Relaxed crystal structures

RbDy2CuS4 (Cmcm), relaxed in r2SCAN+rVV10:
{"group": "Cmcm", "cell": {"a": 3.947, "b": 13.601, "c": 13.656}, "sites": [["Rb", "4c", 0, 0.1074, 0.25], ["Dy", "8f", 0, 0.3656, 0.062], ["Cu", "4c", 0, 0.8346, 0.25], ["S", "8f", 0, 0.2611, 0.6096], ["S", "4c", 0, 0.4253, 0.25], ["S", "4a", 0, 0, 0]]}

La3Dy3Cu2Si2S14 (P3), relaxed in r2SCAN+rVV10:
{"group": "P3", "cell": {"a": 10.073, "c": 5.74}, "sites": [["Dy", "3d", 0.1247, 0.3535, 0.25], ["La", "3d", 0.875, 0.6401, 0.7521], ["Cu", "1a", 0, 0, 0.282], ["Cu", "1a", 0, 0, 0.7837], ["Si", "1b", "1/3", "2/3", 0.6564], ["Si", "1c", "2/3", "1/3", 0.17], ["S", "3d", 0.2496, 0.1627, 0.2671], ["S", "3d", 0.7448, 0.8341, 0.7728], ["S", "3d", 0.5206, 0.1089, 0.0349], ["S", "3d", 0.472, 0.8878, 0.5047], ["S", "1b", "1/3", "2/3", 0.0231], ["S", "1c", "2/3", "1/3", 0.534]]}

CsDyMgSe3 (Cmcm), relaxed in r2SCAN+rVV10:
{"group": "Cmcm", "cell": {"a": 4.221, "b": 15.793, "c": 11.092}, "sites": [["Cs", "4c", 0, 0.7394, 0.25], ["Dy", "4a", 0, 0, 0], ["Mg", "4c", 0, 0.4591, 0.25], ["Se", "8f", 0, 0.3813, 0.0516], ["Se", "4c", 0, 0.0532, 0.25]]}

CsDyS2 (P63/mmc), relaxed in r2SCAN+rVV10:
{"group": "P6_3/mmc", "cell": {"a": 4.051, "c": 16.006}, "sites": [["Cs", "2c", "1/3", "2/3", 0.25], ["Dy", "2a", 0, 0, 0], ["S", "4f", "1/3", "2/3", 0.5916]]}

Cs2Dy2SeS3 (R-3m), relaxed in r2SCAN+rVV10:
{"group": "R-3m", "cell": {"a": 8.177, "c": 24.323}, "sites": [["Cs", "3a", 0, 0, 0], ["Cs", "9e", 0.5, 0, 0], ["Dy", "3b", 0, 0, 0.5], ["Dy", "9d", 0.5, 0, 0.5], ["Se", "6c", 0, 0, 0.2314], ["S", "18h", 0.5004, 0.4996, 0.2266]]}

DyScS3 (Pnma), relaxed in r2SCAN+rVV10:
{"group": "Pnma", "cell": {"a": 6.99, "b": 9.456, "c": 6.334}, "sites": [["Dy", "4c", 0.1021, 0.25, 0.9589], ["Sc", "4b", 0, 0, 0.5], ["S", "4c", 0.4524, 0.25, 0.1451], ["S", "8d", 0.3164, 0.0704, 0.674]]}
